Relaxed structures from a DFT study of these cases:
- solid Ni(C4H10O2PS2)2 (C4H10O2PS2 has SMILES CCOP(=S)([S-])OCC); molecular crystal, 2 formula units per primitive cell
- gaseous Ni(C4H10O2PS2)2 (C4H10O2PS2 has SMILES CCOP(=S)([S-])OCC); 2 formula units per primitive cell

They can include metastable forms, forms that only their symmetry keeps from distorting, and reference structures, such as a clean host or a free molecule. Many lattices were held, and may come from another functional.

The crystal (Ni(C4H10O2PS2)2), relaxed in rev-vdW-DF2 with the lattice free:
{"group": "P2_1/c", "cell": {"a": 10.187, "b": 9.917, "c": 8.776, "beta": 104.52}, "sites": [["C", "4e", 0.179, 0.0058, 0.0924], ["C", "4e", 0.2474, 0.0118, 0.9588], ["C", "4e", 0.4045, 0.6461, 0.1596], ["C", "4e", 0.4805, 0.2457, 0.2953], ["H", "4e", 0.0939, 0.5662, 0.5682], ["H", "4e", 0.1428, 0.1056, 0.12], ["H", "4e", 0.1745, 0.0471, 0.8511], ["H", "4e", 0.2833, 0.5889, 0.4355], ["H", "4e", 0.3107, 0.6859, 0.184], ["H", "4e", 0.3336, 0.0823, 0.9858], ["H", "4e", 0.3877, 0.2062, 0.3217], ["H", "4e", 0.4296, 0.5482, 0.219], ["H", "4e", 0.4592, 0.2333, 0.6683], ["H", "4e", 0.4917, 0.6582, 0.6422], ["Ni", "2c", 0, 0, 0.5], ["O", "4e", 0.2795, 0.5425, 0.7323], ["O", "4e", 0.379, 0.6215, 0.9895], ["P", "4e", 0.2383, 0.558, 0.8952], ["S", "4e", 0.0745, 0.6742, 0.8857], ["S", "4e", 0.1837, 0.1139, 0.4839]]}

A free molecule (8 C, 20 H, 1 Ni, 4 O, 2 P and 4 S atoms), relaxed in rev-vdW-DF2:
39
pbc="F F F"
H -3.452 2.907 -4.378
H -4.745 2.584 -3.191
H -3.736 4.047 -3.032
H 2.729 5.067 -2.531
H 4.15 3.987 -2.502
H 3.014 3.927 -3.876
H 3.452 -2.907 4.378
H 4.745 -2.584 3.191
H 3.736 -4.047 3.032
H -2.729 -5.067 2.531
H -4.15 -3.987 2.502
H -3.014 -3.927 3.876
H -2.733 1.137 -2.73
H -3.018 2.28 -1.38
H 2.347 3.126 -0.964
H 2.632 1.983 -2.314
H 2.733 -1.137 2.73
H 3.018 -2.28 1.38
H -2.347 -3.126 0.964
H -2.632 -1.983 2.314
O -1.436 2.77 -2.65
O 0.901 3.138 -2.469
O 1.436 -2.77 2.65
O -0.901 -3.138 2.469
S -0.356 2.189 0.138
S 0.14 0.201 -2.208
S -0.14 -0.201 2.208
S 0.356 -2.189 -0.138
C -3.728 2.985 -3.317
C 3.09 4.061 -2.788
C 3.728 -2.985 3.317
C -3.09 -4.061 2.788
C -2.768 2.203 -2.451
C 2.297 3.001 -2.058
C 2.768 -2.203 2.451
C -2.297 -3.001 2.058
P -0.195 2.148 -1.861
P 0.195 -2.148 1.861
Ni 0 0 0

A free molecule (8 C, 20 H, 1 Ni, 4 O, 2 P and 4 S atoms), relaxed in rev-vdW-DF2:
39
pbc="F F F"
H 3.51 3.527 -3.917
H 4.564 2.088 -3.87
H 3.201 2.157 -5.02
H -3.265 3.068 -4.342
H -4.331 3.341 -2.937
H -2.956 4.438 -3.239
H -3.581 -3.416 3.8
H -4.589 -1.947 3.702
H -3.272 -2.046 4.903
H 3.185 -3.155 4.473
H 4.294 -3.472 3.111
H 2.876 -4.525 3.37
H 2.944 2.066 -1.94
H 2.634 0.692 -3.046
H -2.731 1.448 -2.484
H -2.421 2.822 -1.377
H -2.898 -1.99 1.834
H -2.588 -0.616 2.94
H 2.769 -1.536 2.583
H 2.459 -2.911 1.477
O 1.282 2.275 -3.185
O -1.055 2.605 -2.94
O -1.291 -2.238 3.141
O 1.043 -2.639 2.986
S -0.172 -0.216 -2.205
S 0.366 2.174 -0.281
S -0.268 -2.189 0.273
S 0.27 0.2 2.197
C 3.528 2.432 -4.008
C -3.291 3.393 -3.292
C -3.569 -2.32 3.881
C 3.24 -3.49 3.427
C 2.643 1.791 -2.964
C -2.422 2.504 -2.433
C -2.627 -1.715 2.866
C 2.43 -2.584 2.529
P 0.107 1.771 -2.229
P -0.066 -1.777 2.226
Ni 0.052 -0.008 -0.004
